Relaxed structures: ScCo4Sb2

Films of ScCo4Sb2 with (100) faces were cut to different thicknesses. Each has the bulk's composition, and bare surfaces. Indices refer to the conventional cell of the ordered crystal (P42/mnm). The in-plane lattice was held at the bulk's, and all atoms relaxed.

The (100) surface of ScCo4Sb2 (P42/mnm), 3.6 Å film, spin-polarized, relaxed in r2SCAN:
7
Lattice="7.3054 0 0 0 4.1063 0 0 0 16.1416" pbc="T T F"
Sb 5.777 2.053 6.531
Co 2.905 2.053 7.259
Co 4.596 0 7.492
Sc 0 0 8.071
Co 2.709 0 8.65
Co 4.401 2.053 8.882
Sb 1.528 2.053 9.61

The (100) surface of ScCo4Sb2 (P42/mnm), 3.6 Å film, spin-polarized, relaxed in PBEsol:
7
Lattice="7.2734 0 0 0 3.9278 0 0 0 16.1416" pbc="T T F"
Sb 5.692 1.964 6.446
Co 2.819 1.964 7.359
Co 4.575 0 7.461
Sc 0 0 8.071
Co 2.699 0 8.681
Co 4.455 1.964 8.783
Sb 1.581 1.964 9.696

The (100) surface of ScCo4Sb2 (P42/mnm), 7.3 Å film, spin-polarized, relaxed in r2SCAN:
14
Lattice="7.3054 0 0 0 4.1063 0 0 0 19.7777" pbc="T T F"
Sb 5.508 2.053 6.27
Co 3.114 2.053 7.38
Co 4.483 0 7.477
Sc 6.924 0 8.136
Co 4.824 2.053 8.89
Co 2.944 0 9.202
Sb 1.427 2.053 9.236
Sb 5.08 0 10.542
Co 6.596 2.053 10.576
Co 1.171 0 10.888
Sc 3.271 2.053 11.642
Co 0.83 2.053 12.301
Co 6.767 0 12.398
Sb 1.855 0 13.507

The (100) surface of ScCo4Sb2 (P42/mnm), 7.3 Å film, spin-polarized, relaxed in PBEsol:
14
Lattice="7.2734 0 0 0 3.9278 0 0 0 19.7777" pbc="T T F"
Sb 5.494 1.964 6.232
Co 4.418 0 7.362
Co 3.14 1.964 7.369
Sc 6.799 0 8.224
Co 4.764 1.964 8.926
Co 3.034 0 9.183
Sb 1.445 1.964 9.163
Sb 5.082 0 10.615
Co 6.671 1.964 10.594
Co 1.127 0 10.852
Sc 3.162 1.964 11.554
Co 6.777 0 12.409
Co 0.781 1.964 12.416
Sb 1.857 0 13.546

The (100) surface of ScCo4Sb2 (P42/mnm), 10.9 Å film, spin-polarized, relaxed in r2SCAN:
21
Lattice="7.3054 0 0 0 4.1063 0 0 0 23.4138" pbc="T T F"
Sb 5.666 2.053 6.252
Co 3.215 2.053 7.37
Co 4.644 0 7.463
Sc 7.172 0 8.04
Co 4.953 2.053 8.833
Co 3.048 0 9.155
Sb 1.592 2.053 9.346
Sb 5.263 0 10.332
Co 6.709 2.053 10.669
Co 0.871 0 10.862
Sc 3.653 2.053 11.707
Co 6.435 0 12.552
Co 0.596 2.053 12.745
Sb 2.043 0 13.082
Sb 5.713 2.053 14.068
Co 4.258 0 14.259
Co 2.352 2.053 14.581
Sc 0.134 0 15.374
Co 2.661 0 15.951
Co 4.091 2.053 16.044
Sb 1.64 2.053 17.161

The (100) surface of ScCo4Sb2 (P42/mnm), 10.9 Å film, spin-polarized, relaxed in PBEsol:
21
Lattice="7.2734 0 0 0 3.9278 0 0 0 23.4138" pbc="T T F"
Sb 5.568 1.964 6.216
Co 4.457 0 7.319
Co 3.12 1.964 7.378
Sc 7.026 0 8.093
Co 4.864 1.964 8.79
Co 3.054 0 9.111
Sb 1.568 1.964 9.397
Sb 5.209 0 10.318
Co 6.68 1.964 10.709
Co 0.906 0 10.907
Sc 3.637 1.964 11.707
Co 6.367 0 12.506
Co 0.593 1.964 12.705
Sb 2.064 0 13.096
Sb 5.705 1.964 14.017
Co 4.219 0 14.303
Co 2.409 1.964 14.624
Sc 0.248 0 15.321
Co 4.153 1.964 16.036
Co 2.816 0 16.095
Sb 1.705 1.964 17.198
